Relaxed point defects in GeAs2Se4 (R-3m)

Each is one defect in a periodic cell, named by the atoms that it adds and removes. Nearby atoms may have rearranged, and its site needn't be the most stable one. Unless it was free, the lattice is the bulk crystal's, which may come from another functional.

K in place of one Ge atom (As14Ge6KSe28, charge -1), relaxed in r2SCAN+rVV10:
49
Lattice="-9.5497 -3.3081 0 -7.6398 6.6162 0 -1.9099 -1.1027 -12.5644" pbc="T T T"
Ge -11.492 2.134 -12.523
Ge -5.799 -1.171 -12.406
Ge -7.745 2.11 -12.339
Se -11.481 0.012 -11.017
Se -7.619 -0.036 -10.976
Se -13.366 3.328 -11.014
Se -9.431 -3.262 -10.658
Se -15.273 -0.068 -10.715
Se -9.476 3.12 -10.722
Se -3.917 0.054 -10.61
As -7.48 4.331 -9.194
As -11.151 -2.296 -9.098
As -5.619 1.253 -9.054
As -7.565 -2.307 -8.957
As -13.22 1.014 -9.039
As -11.493 4.745 -9.012
As -9.512 1.232 -8.948
Se -13.361 -1 -7.664
Se -15.137 2.164 -7.672
Se -9.52 5.636 -7.7
Se -9.351 -1.251 -7.574
Se -5.646 -1.092 -7.566
Se -11.372 2.077 -7.629
Se -7.671 2.316 -7.623
Se -11.425 -0.108 -4.957
Se -7.725 0.131 -4.954
Se -13.448 3.295 -5.019
Se -9.749 3.456 -5.008
Se -9.574 -3.432 -4.888
Se -3.969 0.042 -4.916
Se -5.737 3.209 -4.922
As -7.606 -2.539 -3.569
As -9.582 0.973 -3.622
As -11.528 4.517 -3.618
As -13.478 0.956 -3.527
As -5.875 1.193 -3.538
As -7.952 4.502 -3.481
As -11.624 -2.124 -3.38
Se -15.184 2.153 -1.961
Se -3.825 2.272 -1.853
Se -9.668 5.468 -1.907
Se -9.626 -0.917 -1.849
Se -5.732 -1.121 -1.558
Se -11.482 2.244 -1.597
Se -7.619 2.197 -1.556
Ge -11.359 0.099 -0.22
Ge -13.309 3.376 -0.166
Ge -7.611 0.076 -0.053
K -0.002 -0.001 0.001
